Relaxed structures: amorphous SiO2/HfO2 with an oxide layer of 50% Gd and 50% Mg

Each slab has the added oxide between SiO2 below and HfO2 above. Learned potentials melted, quenched and relaxed it. DFT then relaxed only its middle, for up to 12 steps.

A slab (Gd4Hf24Mg4O106Si24), relaxed in r2SCAN:
162
Lattice="10.5 0 0 0 10.5 0 0 0 29" pbc="T T F"
O 5.556 5.339 5.421
O 2.915 6.08 5.448
O 4.749 7.971 5.542
O 3.831 10.454 5.461
O 6.627 9.704 5.565
O 1.243 9.675 5.696
Si 4.431 6.442 5.927
O 7.293 3.114 5.974
O 9.223 9.119 5.964
Si 5.069 9.499 6.001
O 1.045 4.351 6.082
O 0.517 7.113 6.08
Si 2.395 0.167 6.259
O 1.891 1.73 6.314
Si 1.555 5.878 6.338
O 9.864 2.401 6.385
Si 6.113 4.17 6.42
Si 0.204 8.68 6.472
Si 7.862 9.688 6.641
Si 0.844 2.901 6.818
O 4.822 3.277 6.892
Si 8.362 2.306 6.951
O 8.015 0.734 7.13
O 4.457 6.346 7.541
O 5.171 9.845 7.6
O 2.683 10.059 7.746
O 6.718 4.893 7.759
O 1.917 5.953 7.919
O 7.599 8.615 7.856
O 0.293 8.938 8.079
O 8.348 3.036 8.422
O 0.941 3.118 8.432
Si 4.509 2.993 8.472
Si 3.371 5.82 8.604
Si 4.021 10.445 8.581
O 3.85 1.557 8.671
Si 7.117 3.914 9.002
O 3.652 4.265 9.021
O 5.889 2.922 9.32
Si 7.756 8.409 9.461
Si 0.144 8.746 9.655
O 0.301 7.153 9.812
O 7.741 6.859 9.911
O 3.026 6.574 10.015
O 9.117 9.107 9.966
Si 0.809 3.298 10.078
O 4.239 9.923 10.058
O 6.723 9.184 10.427
O 7.582 4.418 10.474
O 0.985 4.857 10.516
Si 1.445 6.379 10.602
O 10.011 2.631 10.726
O 1.038 9.557 10.707
O 2.021 2.61 10.893
Si 7.124 5.928 11.107
O 5.54 6.002 11.098
O 8.186 0.815 11.311
Mg 8.246 2.799 11.49
Si 4.41 10.412 11.601
Si 7.266 10.079 11.7
O 3.835 1.358 11.855
Mg 10.013 1.082 12.042
O 1.686 7.14 11.999
O 5.851 0.09 12.273
Si 2.428 1.97 12.32
Gd 4.083 6.983 12.35
O 3.625 9.248 12.376
O 7.735 5.914 12.585
Hf 1.536 9.129 12.656
O 1.35 0.781 12.755
O 7.843 9.136 12.875
O 8.848 2.344 13.278
O 10.291 9.119 13.489
O 2.67 2.834 13.633
O 3.189 5.667 13.872
O 5.524 7.39 14.075
O 2.485 8.14 14.197
Si 8.825 9.03 14.168
Mg 3.922 4.029 14.535
Hf 7.01 6.163 14.468
Si 8.995 2.9 14.761
Si 2.275 6.636 14.816
O 5.82 4.425 14.88
O 8.462 4.456 15.019
O 0.779 6.255 14.985
O 8.425 7.649 14.951
O 0.041 3.063 15.175
O 8.722 10.237 15.226
O 3.14 0.154 15.404
Gd 4.276 8.941 15.398
Gd 1.862 1.807 15.659
Mg 10.312 4.926 15.78
O 8.082 2.236 16
O 3.136 3.501 16.232
O 3.154 6.932 16.188
Hf 6.87 3.923 16.538
O 7.194 5.947 16.54
Hf 8.833 0.413 17.116
O 0.129 1.417 17.333
Gd 8.649 7.442 17.32
O 5.523 2.563 17.489
O 10.158 5.72 17.556
O 4.723 8.579 17.61
O 10.073 9.236 17.61
O 7.402 9.487 17.698
O 4.989 5.325 17.795
Hf 3.753 3.556 18.07
Hf 3.655 6.88 18.092
O 7.374 4.045 18.604
O 2.522 5.124 18.624
O 8.119 1.398 18.723
O 2.448 2.175 18.664
O 1.97 7.642 18.842
O 7.31 7.244 19.102
Hf 6.066 8.957 19.058
Hf 0.588 2.048 19.157
Hf 0.695 5.654 19.186
Hf 6.414 2.093 19.269
Hf 6.313 5.546 19.319
Hf 0.565 8.932 19.261
O 5.419 0.321 19.66
O 10.411 3.854 19.722
O 10.495 0.279 19.84
O 5.034 3.734 19.83
O 4.859 7.211 19.778
O 10.061 7.322 19.776
O 0.976 2.05 21.404
O 6.226 2.05 21.402
O 0.977 5.55 21.406
O 6.227 5.552 21.404
O 0.98 9.045 21.409
O 6.228 9.048 21.405
O 8.949 2.049 21.596
O 3.7 2.058 21.598
O 3.698 5.561 21.6
O 8.95 5.553 21.6
O 8.951 9.049 21.599
O 3.7 9.055 21.6
Hf 4.815 0.306 21.886
Hf 10.065 0.3 21.887
Hf 4.814 3.809 21.886
Hf 10.065 3.801 21.887
Hf 4.817 7.307 21.888
Hf 10.069 7.301 21.892
Hf 7.477 2.049 22.987
Hf 2.229 2.056 22.988
Hf 2.229 5.557 22.992
Hf 7.48 5.551 22.989
Hf 7.481 9.049 22.989
Hf 2.232 9.054 22.993
O 0.934 0.306 23.362
O 3.375 0.308 23.411
O 6.182 0.304 23.361
O 8.625 0.3 23.411
O 0.933 3.807 23.362
O 3.376 3.808 23.412
O 6.183 3.805 23.36
O 8.625 3.798 23.41
O 0.938 7.301 23.367
O 3.381 7.308 23.419
O 6.188 7.302 23.362
O 8.63 7.302 23.417

A slab (Gd4Hf24Mg4O106Si24), relaxed in r2SCAN:
162
Lattice="10.5 0 0 0 10.5 0 0 0 28" pbc="T T F"
O 7.792 6.409 5.012
O 9.318 0.576 5.125
O 5.131 6.697 5.12
O 0.735 9.336 5.149
O 4.4 3.028 5.202
O 6.5 4.325 5.165
O 9.634 3.344 5.296
O 1.735 3.892 5.387
O 2.828 7.731 5.409
O 7.236 1.981 5.45
O 10.344 5.91 5.503
Si 6.416 5.857 5.586
Si 8.843 1.992 5.786
Si 5.953 2.95 5.767
O 9.013 8.357 5.765
Si 0.259 4.372 5.906
Si 9.833 9.723 5.862
Si 9.035 6.769 5.967
Si 2.049 9.017 6.007
Si 3.193 3.701 6.115
O 2.794 10.474 6.114
Si 3.943 6.858 6.222
O 3.531 5.275 6.596
O 3.059 2.506 7.237
O 6.294 5.914 7.216
O 9.304 1.963 7.355
O 5.747 2.725 7.356
Si 2.815 0.906 7.467
O 0.318 4.396 7.534
O 8.743 6.346 7.54
O 4.352 7.884 7.459
O 1.593 8.544 7.489
O 9.842 10.011 7.462
Si 10.226 0.905 8.189
O 1.346 0.961 8.158
Si 7.461 5.685 8.318
O 3.918 0.04 8.352
O 7.516 4.09 8.635
O 1.781 6.304 8.72
Si 4.218 8.947 8.685
Si 6.184 3.157 8.855
Si 1.067 4.874 8.918
Si 1.567 7.887 8.972
O 5.603 8.801 9.482
O 4.928 3.841 9.637
O 2.207 3.916 9.584
O 9.699 0.982 9.721
O 6.808 1.929 9.688
O 7.012 6.387 9.662
O 3.02 8.399 9.711
O 0.315 8.266 9.803
O 10.345 5.104 9.967
O 7.729 10.2 10.035
Si 8.199 1.385 10.377
Mg 9.347 9.086 10.542
Si 3.54 3.69 10.567
Si 6.54 9.319 10.698
O 8.839 3.084 10.838
Si 9.587 4.475 11.228
O 3.561 2.244 11.254
Si 7.13 6.524 11.267
O 7.57 8.128 11.284
O 8.282 5.431 11.706
O 3.455 4.831 11.771
O 5.478 9.781 11.826
O 7.956 1.144 11.971
O 5.766 6.468 12.089
Gd 3.814 8.156 12.308
O 9.927 9.245 12.364
Mg 7.745 3.064 12.458
O 0.035 4.302 12.517
Gd 4.644 1.228 12.828
O 1.382 7.408 12.868
O 5.959 3.161 13.016
Gd 1.874 5.26 13.22
O 3.033 9.866 13.342
Mg 5.224 5.065 13.414
Si 0.052 8.172 13.405
Gd 9.374 0.582 13.557
O 9.4 7.17 13.988
O 3.767 6.637 14.118
O 8.494 2.652 14.234
O 0.719 1.314 14.356
O 3.334 1.576 14.714
O 6.972 5.155 14.675
O 5.334 8.595 14.66
O 0.404 9.171 14.7
O 6.089 1.062 14.771
Mg 0.051 3.113 14.947
O 1.977 3.878 14.948
Hf 6.665 3.052 15.041
O 4.657 3.86 15.046
Hf 2.053 10.477 14.964
Si 4.188 7.639 15.346
O 8.444 10.11 15.261
Si 3.306 3.064 15.446
Hf 8.405 6.25 15.444
O 9.582 4.716 15.697
Hf 6.526 9.864 15.666
O 3.03 8.656 15.974
O 7.606 8.042 16.554
Hf 9.739 9.302 16.573
O 4.697 7.033 16.763
O 10.209 7.385 16.766
O 10.37 2.467 16.862
O 3.389 2.681 17
O 7.378 2.673 16.963
O 0.889 10.409 16.987
Hf 9.098 3.903 17.494
O 7.773 5.535 17.487
O 6.271 10.441 17.492
O 9.01 0.018 18.096
Hf 3.679 8.298 18.076
O 3.575 10.22 18.099
Hf 7.173 7.182 18.343
Hf 0.177 1.277 18.376
O 0.036 4.879 18.391
Hf 7.263 1.317 18.497
Hf 3.706 1.578 18.568
Hf 0.207 6.738 18.589
O 1.971 7.678 18.917
O 5.441 7.92 19.044
O 1.87 2.149 19.096
O 5.533 2.249 19.069
O 8.979 2.474 19.058
O 8.953 7.702 19.069
O 0.206 1.207 20.696
O 3.703 1.208 20.696
O 7.204 1.209 20.697
O 0.206 6.459 20.688
O 3.706 6.46 20.688
O 7.207 6.46 20.689
O 0.206 3.734 20.886
O 3.702 3.734 20.883
O 7.204 3.736 20.885
O 0.205 8.986 20.885
O 3.71 8.987 20.884
O 7.209 8.989 20.882
Hf 1.954 2.617 21.178
Hf 5.453 2.62 21.175
Hf 8.954 2.619 21.177
Hf 1.958 7.871 21.168
Hf 5.459 7.871 21.169
Hf 8.956 7.871 21.171
Hf 0.207 5.207 22.273
Hf 3.705 5.207 22.271
Hf 7.206 5.208 22.273
Hf 0.206 10.454 22.279
Hf 3.708 10.455 22.278
Hf 7.207 10.455 22.279
O 1.954 6.5 22.641
O 5.456 6.503 22.643
O 8.958 6.501 22.645
O 1.953 1.248 22.654
O 8.957 1.25 22.651
O 5.451 1.252 22.651
O 1.956 4.058 22.703
O 5.453 4.062 22.697
O 8.954 4.06 22.7
O 1.958 9.305 22.698
O 5.461 9.308 22.7
O 8.954 9.306 22.703

A slab (Gd4Hf24Mg4O106Si24), relaxed in r2SCAN:
162
Lattice="10.5 0 0 0 10.5 0 0 0 29" pbc="T T F"
O 3.676 7.601 5.423
O 5.307 5.463 5.638
O 3.082 10.198 5.556
O 2.122 2.226 5.719
O 2.661 4.949 5.713
O 0.123 4.007 5.914
O 5.762 9.239 5.929
Si 3.829 6.07 6.02
O 0.396 0.261 6.147
Si 4.127 9.036 6.102
O 7.866 4.524 6.171
O 7.292 7.121 6.163
O 8.358 9.813 6.226
Si 1.979 0.696 6.295
O 8.884 2.026 6.272
Si 1.704 3.715 6.276
Si 6.698 5.622 6.519
Si 9.169 3.607 6.597
Si 7.172 8.71 6.595
Si 9.377 0.523 6.725
O 3.804 6.419 7.602
O 4.008 9.13 7.718
O 2.336 0.606 7.89
O 1.901 3.538 7.878
O 6.119 5.39 8.07
O 9.402 3.874 8.182
O 7.287 8.563 8.229
O 9.405 0.626 8.352
O 8.967 6.445 8.465
Si 3.455 10.267 8.714
Si 4.685 5.792 8.794
Si 9.754 5.168 9.086
O 0.86 5.498 9.139
Si 8.414 7.812 9.14
O 4.608 0.813 9.236
Si 1.995 4.345 9.242
O 3.526 4.823 9.402
O 6.997 1.974 9.53
O 9.685 8.83 9.485
Si 9.809 10.454 9.776
O 2.765 9.494 9.957
Si 5.493 1.773 10.094
O 5.238 6.593 10.109
O 1.514 3.296 10.344
O 0.575 0.784 10.415
O 7.707 7.419 10.546
O 4.804 3.103 10.647
O 9.349 4.792 10.602
O 8.596 0.191 10.85
Si 7.599 1.414 10.983
Si 6.479 6.544 11.16
Si 1.242 2.01 11.311
O 2.666 7.117 11.284
O 6.939 5.01 11.446
Si 2.554 8.764 11.42
O 6.053 0.944 11.473
O 2.886 1.811 11.742
O 8.148 2.665 11.77
Si 8.356 4.275 11.772
Si 3.846 3.204 11.964
O 3.259 4.662 12.179
O 1.207 9.068 12.228
O 3.857 9.299 12.274
O 0.521 2.466 12.624
Si 2.635 6.139 12.589
O 6.126 7.14 12.627
Mg 4.338 0.662 12.677
O 4.676 2.661 13.237
O 8.95 4.54 13.227
O 1.207 5.841 13.268
Mg 0.351 4.106 13.574
O 3.457 6.855 13.794
Gd 10.197 8.557 13.816
O 8.423 7.134 14.108
Si 6.832 7.285 14.122
Hf 4.288 8.71 14.235
O 9.331 10.419 14.415
O 4.073 0.211 14.521
O 6.212 8.675 14.63
O 6.348 6.085 15.135
O 6.579 1.249 15.204
Hf 5.123 2.506 15.197
Gd 8.574 5.038 15.355
O 0.265 4.57 15.527
O 4.139 4.504 15.558
Gd 1.952 6.192 15.689
O 0.422 7.797 15.659
Hf 8.365 0.721 15.834
O 3.404 8.409 15.92
O 6.572 3.897 16.021
O 8.838 2.598 16.302
Si 5.398 5.211 16.296
Mg 3.496 0.052 16.382
O 3.893 1.974 16.614
O 4.997 6.494 17.299
O 9.092 10.146 17.404
Mg 0.412 8.551 17.548
Gd 0.07 3.469 17.628
O 4.946 9.784 17.602
O 2.058 4.664 17.698
O 8.682 4.937 17.661
O 2.121 9.829 17.685
O 1.979 7.201 17.756
Hf 7.385 3.253 18.035
O 5.336 4.181 17.955
Hf 3.7 8.223 17.988
Hf 3.405 3.165 18.219
O 6.691 1.43 18.274
O 1.618 2.088 18.354
O 9.035 2.295 18.91
O 10.376 7.148 19.047
Hf 5.411 0.239 19.257
Hf 2.035 0.416 19.342
Hf 8.808 0.365 19.25
Hf 1.802 5.91 19.316
O 7.063 6.852 19.29
O 3.873 1.593 19.378
Hf 5.42 5.754 19.35
Hf 8.841 5.992 19.408
O 3.749 6.91 19.55
O 0.152 4.626 19.732
O 0.152 10.079 19.719
O 7.142 4.298 19.792
O 3.537 4.407 19.838
O 3.624 9.56 19.801
O 7.155 9.827 19.835
O 1.884 0.377 21.441
O 5.384 0.38 21.435
O 8.875 0.379 21.438
O 1.886 5.628 21.445
O 5.388 5.631 21.447
O 8.877 5.629 21.449
O 1.888 3.099 21.634
O 5.385 3.102 21.639
O 8.883 3.103 21.637
O 1.887 8.349 21.637
O 5.39 8.349 21.64
O 8.886 8.349 21.637
Hf 0.136 4.216 21.926
Hf 3.637 4.216 21.928
Hf 7.134 4.219 21.931
Hf 0.136 9.464 21.922
Hf 3.639 9.463 21.921
Hf 7.136 9.465 21.921
Hf 1.886 1.627 23.024
Hf 5.385 1.625 23.024
Hf 8.882 1.628 23.023
Hf 1.887 6.879 23.029
Hf 5.388 6.878 23.034
Hf 8.886 6.88 23.033
O 0.129 0.332 23.394
O 3.638 0.329 23.394
O 7.131 0.332 23.395
O 0.137 2.772 23.446
O 0.137 5.582 23.401
O 3.637 5.582 23.403
O 7.133 5.582 23.411
O 3.634 2.771 23.453
O 7.134 2.774 23.453
O 0.137 8.025 23.451
O 3.637 8.024 23.451
O 7.139 8.027 23.456

A slab (Gd4Hf24Mg4O106Si24), relaxed in r2SCAN:
162
Lattice="10.5 0 0 0 10.5 0 0 0 29" pbc="T T F"
O 2.317 4.683 5.304
O 4.77 3.497 5.497
O 10.159 4.002 5.466
O 4.715 6.122 5.574
O 7.372 3.883 5.856
Si 3.841 4.795 5.896
O 1.594 2.268 6.078
Si 1.159 3.825 6.092
O 6.919 7.622 6.108
O 6.469 1.469 6.33
O 2.811 0.039 6.45
Si 6.066 3.047 6.38
Si 8.874 3.632 6.418
O 8.157 9.908 6.451
Si 5.41 7.195 6.584
O 8.982 2.022 6.711
O 4.389 8.449 6.652
O 9.612 7.793 6.865
Si 7.846 0.887 7.007
Si 8.081 8.376 6.992
Si 2.26 1.358 7.226
Si 3.17 9.232 7.343
O 3.602 4.779 7.495
O 1.856 8.238 7.51
O 1.033 4.197 7.679
O 8.996 4.578 7.74
O 3.384 2.216 8.039
O 5.712 3.369 7.952
Si 0.318 7.854 7.985
O 5.585 6.609 8.099
O 1.217 0.791 8.329
Si 4.162 3.597 8.438
O 7.768 0.681 8.592
Si 10.361 4.846 8.593
O 7.567 8.204 8.551
O 3.718 9.927 8.72
O 0.245 6.421 8.759
O 10.392 9.069 8.962
Si 6.451 7.305 9.292
Si 0.549 10.473 9.535
O 5.583 0.761 9.854
O 3.92 3.858 10.005
O 10.076 4.023 9.97
Si 4.726 9.92 9.993
Si 7.181 1.104 10.061
O 5.631 8.518 10.144
O 7.033 6.207 10.236
O 10.273 1.246 10.26
O 7.521 2.613 10.374
O 1.482 9.906 10.735
Si 0.027 2.732 10.905
O 1.57 3.246 11.209
O 7.664 0.124 11.284
Si 3.172 3.474 11.376
Gd 7.727 4.508 11.356
O 4.088 9.977 11.478
O 10.435 8.129 12.009
O 3.686 2.14 12.137
Mg 6.84 8.978 12.063
Si 0.971 9.331 12.172
O 9.755 2.699 12.322
O 3.46 4.654 12.487
O 9.449 5.354 12.549
O 6.093 4.013 12.628
Mg 8.971 0.768 12.697
O 7.201 7.156 12.803
Si 3.844 9.609 13.022
O 0.311 0.017 13.059
O 2.335 8.943 13.081
Hf 9.195 7.147 13.245
Si 4.822 4.405 13.45
O 5.108 8.732 13.505
O 8.258 9.347 13.503
Si 3.354 2.023 13.746
Gd 0.48 4.198 13.776
O 3.665 0.419 14.039
O 1.845 2.317 14.161
O 0.365 6.638 14.296
O 5.106 5.669 14.427
O 4.34 3.153 14.471
Hf 6.276 7.387 14.648
O 8.408 1.014 14.886
O 8.114 6.442 15.088
Si 8.352 9.835 15.067
Gd 1.183 10.339 15.111
O 2.426 5.699 15.401
O 9.642 3.822 15.478
Si 1.301 6.844 15.596
O 9.786 9.384 15.623
O 7.069 9.086 15.765
O 1.696 8.332 16.095
O 0.472 1.457 16.488
Hf 9.053 2.054 16.518
Gd 4.23 5.397 16.54
O 5.502 7.108 16.518
Hf 8.892 5.426 16.596
O 0.313 6.114 16.74
O 7.983 3.696 17.462
O 8.232 0.556 17.596
Mg 6.654 8.328 17.575
O 8.108 6.918 17.779
O 2.749 0.086 17.897
O 2.867 6.803 17.955
O 2.325 3.633 18.091
Hf 1.306 1.526 18.336
Mg 1.548 8.78 18.261
Hf 1.298 5.544 18.515
O 9.978 2.287 18.785
O 9.901 4.988 18.819
O 4.794 5.154 18.888
O 0.328 10.319 18.898
O 5.166 8.775 18.983
O 0.429 7.32 19.119
O 4.842 1.822 19.157
Hf 4.019 0.001 19.429
Hf 8.937 0.207 19.376
Hf 8.508 3.575 19.437
Hf 3.816 3.48 19.518
Hf 9.025 6.966 19.523
Hf 4.052 7.106 19.506
O 8.157 8.839 19.822
O 2.461 1.773 20.029
O 2.779 8.753 19.965
O 7.783 1.795 20.064
O 2.532 5.351 20.095
O 7.767 5.357 20.079
O 3.819 0.058 21.627
O 9.07 0.051 21.635
O 3.817 3.559 21.631
O 9.067 3.556 21.635
O 3.812 7.067 21.629
O 9.064 7.056 21.634
O 1.293 0.059 21.822
O 6.544 0.057 21.828
O 1.291 3.559 21.823
O 6.544 3.558 21.829
O 1.288 7.06 21.823
O 6.539 7.058 21.826
Hf 2.409 1.809 22.113
Hf 7.659 1.807 22.121
Hf 2.405 5.311 22.114
Hf 7.656 5.309 22.119
Hf 2.408 8.809 22.111
Hf 7.657 8.807 22.119
Hf 5.072 0.056 23.213
Hf 10.327 0.055 23.215
Hf 5.072 3.557 23.216
Hf 10.324 3.556 23.216
Hf 5.069 7.059 23.214
Hf 10.322 7.058 23.215
O 0.973 1.806 23.636
O 3.78 1.81 23.584
O 6.22 1.807 23.641
O 9.033 1.809 23.59
O 0.971 5.308 23.638
O 3.777 5.313 23.585
O 6.217 5.308 23.642
O 9.03 5.309 23.589
O 0.972 8.808 23.638
O 3.779 8.814 23.585
O 6.22 8.806 23.641
O 9.03 8.807 23.592

A slab (Gd4Hf24Mg4O106Si24), relaxed in r2SCAN:
162
Lattice="10.5 0 0 0 10.5 0 0 0 29" pbc="T T F"
O 1.498 8.148 5.338
O 9.318 9.075 5.44
O 4.139 8.991 5.468
O 6.758 9.815 5.707
O 3.448 6.298 5.758
Si 2.994 7.885 5.941
Si 0.307 8.926 6.129
O 0.81 10.486 6.232
Si 5.265 9.789 6.394
Si 8.231 9.89 6.366
O 5.073 0.924 6.568
O 8.931 0.849 6.758
O 4.364 3.748 6.799
O 0.397 2.699 7.01
Si 3.603 5.219 7.019
Si 0.012 1.104 7.121
Si 4.455 2.186 7.405
O 2.082 4.79 7.449
O 2.825 8.132 7.549
O 10.45 8.149 7.548
O 2.952 1.601 7.604
O 5.263 8.869 7.771
O 8.076 9.159 7.799
Si 1.056 3.74 8.119
O 4.382 6.175 8.127
O 8.307 6.559 8.219
Si 4.171 7.804 8.407
Si 9.045 8.014 8.377
O 0.596 0.721 8.619
O 5.297 2.321 8.804
Si 2.056 1.378 8.937
O 6.665 4.502 8.919
O 10.365 4.466 8.926
O 1.757 2.916 9.362
Si 7.566 5.769 9.406
Si 6.208 3.194 9.792
O 3.46 7.815 9.908
O 9.36 8.392 9.93
O 2.981 0.616 10.015
O 6.536 6.926 9.984
O 7.518 2.276 10.146
O 0.974 6.426 10.341
Si 10.378 5.169 10.457
O 8.752 5.542 10.511
Si 2.394 7.067 10.959
O 5.428 3.524 11.122
O 7.946 10.358 11.072
Si 8.835 8.995 11.297
Si 8.105 1.491 11.415
Si 2.917 0.919 11.619
Si 6.418 7.234 11.559
O 3.135 5.888 11.731
O 9.576 1.885 11.8
O 2.721 2.491 11.894
O 0.114 4.37 11.854
O 1.416 0.332 11.981
O 5.261 8.175 12.048
Mg 0.831 2.526 12.112
O 7.794 8.041 12.094
O 1.879 8.225 12.051
O 6.562 5.785 12.267
O 4.044 0.302 12.512
Gd 4.008 4.155 12.545
O 9.931 9.19 12.475
Gd 5.99 10.123 12.621
Si 1.05 9.429 12.716
O 7.268 1.678 12.813
Gd 9.035 3.145 13.724
Si 6.457 5.704 13.872
O 0.556 2.11 14.146
O 4.888 5.637 14.141
O 1.12 9.696 14.318
O 7.318 4.439 14.389
O 6.924 9.713 14.515
Mg 8.363 8.34 14.597
O 7.08 6.914 14.716
O 3.571 3.624 15.058
O 1.284 5.969 15.074
Hf 0.232 0.65 15.397
O 8.893 1.69 15.428
O 5.49 1.637 15.541
Gd 3.373 5.991 15.603
Hf 7.23 0.7 15.679
O 9.236 9.693 15.848
O 9.562 4.44 15.863
Mg 7.878 5.637 15.952
Si 0.044 5.77 16.022
Si 4.536 2.837 16.061
O 9.427 6.964 16.082
O 5.56 3.91 16.793
O 1.034 0.106 17.286
O 3.658 7.576 17.276
O 3.622 2.304 17.359
O 7.261 10.443 17.524
O 0.528 2.618 17.561
O 3.505 5.056 17.574
O 0.584 5.303 17.569
O 7.368 7.854 17.614
Hf 9.146 8.78 17.669
O 7.606 2.677 17.78
O 7.574 5.036 17.797
O 0.548 8.047 17.806
O 4.074 10.117 17.778
Hf 9.363 3.699 17.992
Hf 2.356 8.996 17.966
Hf 2.209 3.637 18.076
Mg 5.734 9.018 18.081
Si 6.321 3.741 18.209
Hf 0.575 1.071 19.09
Hf 4.072 1.069 19.103
O 5.718 2.347 19.073
Hf 3.882 6.351 19.064
Hf 7.522 1.079 19.162
Hf 0.493 6.525 19.243
Hf 7.338 6.529 19.172
O 5.557 7.436 19.332
O 9.169 7.405 19.342
O 9.301 10.155 19.292
O 9.353 2.157 19.378
O 5.82 4.832 19.442
O 2.283 2.208 19.463
O 2.317 7.538 19.478
O 2.172 4.948 19.649
O 9.486 4.87 19.598
O 2.203 10.196 19.608
O 5.833 10.339 19.67
O 0.529 0.826 21.241
O 4.014 0.819 21.235
O 7.534 0.821 21.24
O 0.531 6.075 21.236
O 4.031 6.071 21.239
O 7.512 6.074 21.241
O 4.024 3.542 21.422
O 7.519 3.548 21.428
O 0.525 3.552 21.438
O 0.529 8.798 21.428
O 4.027 8.794 21.43
O 7.531 8.798 21.438
Hf 2.277 4.665 21.719
Hf 5.769 4.668 21.723
Hf 9.272 4.663 21.721
Hf 2.278 9.916 21.721
Hf 5.777 9.909 21.72
Hf 9.281 9.917 21.727
Hf 0.525 2.079 22.824
Hf 4.021 2.079 22.817
Hf 7.522 2.082 22.819
Hf 0.529 7.332 22.819
Hf 4.026 7.328 22.823
Hf 7.526 7.327 22.825
O 2.273 0.787 23.196
O 5.772 0.787 23.183
O 9.279 0.789 23.198
O 2.279 3.23 23.247
O 5.769 3.228 23.247
O 9.268 3.229 23.246
O 2.279 6.038 23.19
O 5.772 6.036 23.201
O 9.274 6.038 23.187
O 2.276 8.48 23.249
O 5.776 8.478 23.25
O 9.281 8.478 23.25

A slab (Gd4Hf24Mg4O106Si24), relaxed in r2SCAN:
162
Lattice="10.5 0 0 0 10.5 0 0 0 29" pbc="T T F"
O 9.98 6.447 5.437
O 8.835 9.25 5.457
O 1.002 4.284 5.783
O 8.344 1.584 5.864
Si 9.176 7.733 6.075
O 4.013 0.08 6.238
O 3.7 4.014 6.2
O 8.813 4.104 6.178
O 5.351 8.254 6.231
O 2.123 1.965 6.303
Si 10.143 5.045 6.277
O 7.734 7.048 6.267
Si 8.335 0.041 6.386
O 6.27 3.27 6.449
Si 2.203 3.553 6.609
Si 7.845 2.907 6.699
O 1.362 9.98 6.662
O 6.756 10.362 6.726
O 5.545 5.747 6.819
Si 2.582 0.539 6.891
Si 6.294 7.138 6.948
Si 5.262 9.753 6.855
Si 5.084 4.227 7.017
O 10.095 8.07 7.372
O 9.394 0.018 7.642
Si 0.196 9.522 7.727
O 10.331 5.324 7.879
O 1.98 3.914 8.197
O 7.871 2.614 8.314
O 4.989 9.603 8.442
O 2.798 0.661 8.49
O 6.611 7.559 8.496
O 4.756 4.007 8.586
Si 0.583 4.335 8.926
O 10.26 2.956 9.099
O 0.914 9.46 9.176
O 3.028 8.377 9.446
Si 6.085 8.824 9.421
Si 2.5 9.873 9.467
Si 8.735 2.927 9.651
Mg 2.147 6.742 9.864
O 7.186 9.939 9.857
Si 4.515 3.928 10.216
O 8.657 4.486 10.292
O 0.772 5.141 10.291
O 8.495 1.676 10.633
O 3.681 2.553 10.565
O 3.504 5.25 10.639
O 9.887 7.205 10.642
O 5.468 8.184 10.766
O 2.404 0.132 10.921
Si 9.756 5.659 10.95
Si 7.935 0.201 11.117
O 5.816 4.071 11.107
Si 3.228 1.411 11.628
O 9.035 9.694 11.726
O 2.082 7.078 11.781
Gd 0.576 8.883 11.825
Si 3.185 5.952 12.132
O 6.921 0.498 12.328
O 4.417 0.638 12.328
Si 5.726 7.733 12.304
O 9.576 5.287 12.487
O 7.177 7.08 12.546
Gd 7.227 4.681 12.69
O 4.545 6.661 12.725
O 2.33 2.087 12.767
Si 5.628 0.132 13.253
Mg 8.482 8.389 13.261
O 5.555 8.988 13.298
O 0.774 0.092 13.42
O 2.694 5.061 13.365
O 8.04 2.952 13.64
O 10.417 7.851 13.709
Si 1.312 1.557 13.916
O 0.221 2.767 13.945
Gd 0.548 5.697 14.176
O 5.975 5.196 14.498
O 5.747 0.682 14.72
Si 9.262 3.075 14.671
Mg 3.866 5.869 14.784
O 8.539 9.493 14.839
O 9.452 4.589 15.217
Mg 7.551 0.569 15.289
Gd 0.059 9.581 15.31
O 1.835 1.287 15.433
O 2.158 6.614 15.6
O 9.029 1.834 15.74
Si 5.99 4.648 16.009
O 5.786 3.088 16.142
O 4.638 5.495 16.584
O 7.09 5.354 17.107
O 0.206 0.248 17.331
O 3.834 0.312 17.335
O 7.242 0.304 17.261
O 0.142 8.166 17.283
Hf 2.056 1.493 17.463
O 0.367 2.817 17.547
O 3.612 2.813 17.484
O 0.179 5.694 17.522
Hf 1.871 6.928 17.529
Hf 5.484 1.632 17.559
O 3.8 7.918 17.588
O 7.252 7.943 17.564
Hf 9.118 1.631 17.812
Hf 9.006 6.824 17.845
O 7.392 2.655 17.874
Hf 5.532 6.886 17.885
O 2.299 5.389 18.726
Hf 3.779 9.532 18.926
Hf 7.231 9.569 18.921
Hf 3.752 4.062 19.013
Hf 0.344 4.206 18.95
Hf 7.23 4.181 19.032
Hf 0.278 9.504 18.976
O 2.017 0.152 19.071
O 5.536 0.145 19.15
O 8.992 0.119 19.207
O 5.46 5.372 19.166
O 8.847 5.398 19.166
O 1.9 8.136 19.348
O 5.446 2.828 19.385
O 9.11 8.077 19.403
O 2.019 2.937 19.486
O 9.191 2.927 19.476
O 5.535 8.159 19.474
O 0.271 4.044 21.083
O 3.77 4.042 21.087
O 7.274 4.047 21.089
O 0.276 9.293 21.096
O 3.785 9.296 21.094
O 7.28 9.298 21.099
O 0.276 1.519 21.278
O 3.776 1.52 21.284
O 7.276 1.523 21.29
O 0.276 6.772 21.282
O 3.776 6.773 21.282
O 7.276 6.773 21.289
Hf 2.025 2.638 21.568
Hf 5.525 2.638 21.575
Hf 9.027 2.638 21.572
Hf 2.027 7.888 21.576
Hf 5.527 7.89 21.581
Hf 9.027 7.892 21.582
Hf 0.278 0.056 22.674
Hf 3.777 0.054 22.676
Hf 7.277 0.056 22.68
Hf 0.274 5.302 22.666
Hf 3.772 5.303 22.668
Hf 7.274 5.303 22.673
O 2.023 4.013 23.037
O 5.523 4.013 23.042
O 9.025 4.014 23.04
O 2.029 9.264 23.045
O 2.024 1.206 23.099
O 5.524 1.206 23.104
O 9.031 1.207 23.101
O 2.025 6.452 23.097
O 5.522 6.452 23.104
O 9.027 6.453 23.102
O 5.528 9.266 23.05
O 9.028 9.265 23.053
